Relaxed structures: Pmc21 AlGaN2(010) [wurtzite (10-10)] on P63mc AlN(10-10)

1 cell of AlGaN2(010) on 1 of AlN(10-10), with [100] along [1-210]; the film is strained by −1.3% and −2.3% in the plane and +1.2% along its normal. The learned potential PET-MAD placed the film on the substrate, for up to three pairs of terminations. DFT then relaxed up to 6 Å on each side of the interface, with the rest of the substrate held and the rest of the film rigid, and the same atoms of each slab alone.

The interface (22 Al, 8 Ga and 30 N atoms), relaxed in r2SCAN+rVV10:
60
Lattice="3.1016 0 0 0 4.9718 0 0 0 53.76" pbc="T T F"
N 3.1 3.088 7.448
Al 3.099 4.838 7.644
Al 1.55 2.504 8.214
N 1.548 0.605 8.277
N 1.55 3.065 10.087
Al 1.55 4.949 10.123
N 3.1 0.586 10.973
Al 3.1 2.49 10.969
N 0 3.066 12.768
Al 0 4.963 12.768
N 1.551 0.58 13.663
Al 1.551 2.478 13.663
N 1.551 3.066 15.454
Al 1.551 4.963 15.454
N 0 0.58 16.349
Al 0 2.478 16.349
N 0 3.066 18.14
Al 0 4.963 18.14
N 1.551 0.58 19.035
Al 1.551 2.478 19.035
N 1.552 3.067 20.827
Al 1.552 4.964 20.824
N 0.001 0.583 21.717
Al 0.001 2.479 21.723
N 0.002 3.07 23.516
Al 0.002 4.962 23.504
N 1.553 0.589 24.379
Al 1.553 2.478 24.411
N 1.554 3.013 26.215
Ga 1.554 4.955 26.223
Al 0.003 2.473 27.131
N 0.003 0.6 27.184
N 0.003 3.087 28.905
Al 0.003 4.955 28.953
N 1.554 0.535 29.849
Ga 1.554 2.471 29.87
N 1.554 3.018 31.729
Ga 1.554 4.956 31.702
Al 0.004 2.461 32.625
N 0.003 0.587 32.672
N 0.004 3.075 34.398
Al 0.003 4.948 34.446
N 1.554 0.533 35.343
Ga 1.555 2.471 35.369
N 1.554 3.018 37.232
Ga 1.554 4.956 37.205
Al 0.004 2.461 38.128
N 0.003 0.587 38.175
N 0.004 3.075 39.901
Al 0.003 4.948 39.949
N 1.554 0.533 40.845
Ga 1.555 2.471 40.871
N 1.552 3.026 42.728
Ga 1.553 4.971 42.717
Al 0.002 2.455 43.581
N 0.002 0.593 43.681
N 0.001 3.094 45.395
Al 0.004 4.957 45.522
Ga 1.551 2.299 46.099
N 1.554 0.511 46.33

The strained slab of Pmc21 AlGaN2(010) [wurtzite (10-10)] alone (8 Al, 8 Ga and 16 N atoms), relaxed in r2SCAN+rVV10:
32
Lattice="3.1016 0 0 0 4.9718 0 0 0 33.6" pbc="T T F"
N 1.557 3.021 6.757
Ga 1.556 4.809 6.972
Al 0.006 2.49 7.559
N 0.006 0.626 7.689
N 0.006 3.09 9.41
Al 0.006 4.952 9.498
N 1.556 0.548 10.36
Ga 1.556 2.49 10.367
N 1.557 3.026 12.242
Ga 1.557 4.965 12.215
Al 0.007 2.469 13.138
N 0.006 0.596 13.185
N 0.007 3.083 14.912
Al 0.006 4.956 14.959
N 1.557 0.541 15.856
Ga 1.558 2.479 15.882
N 1.557 3.026 17.745
Ga 1.557 4.965 17.718
Al 0.007 2.469 18.641
N 0.006 0.596 18.688
N 0.007 3.083 20.414
Al 0.006 4.956 20.462
N 1.557 0.541 21.358
Ga 1.558 2.479 21.385
Ga 1.556 0.007 23.23
N 1.555 3.034 23.241
Al 0.005 2.463 24.094
N 0.005 0.601 24.194
N 0.003 3.102 25.908
Al 0.007 4.965 26.035
Ga 1.554 2.307 26.612
N 1.556 0.52 26.843
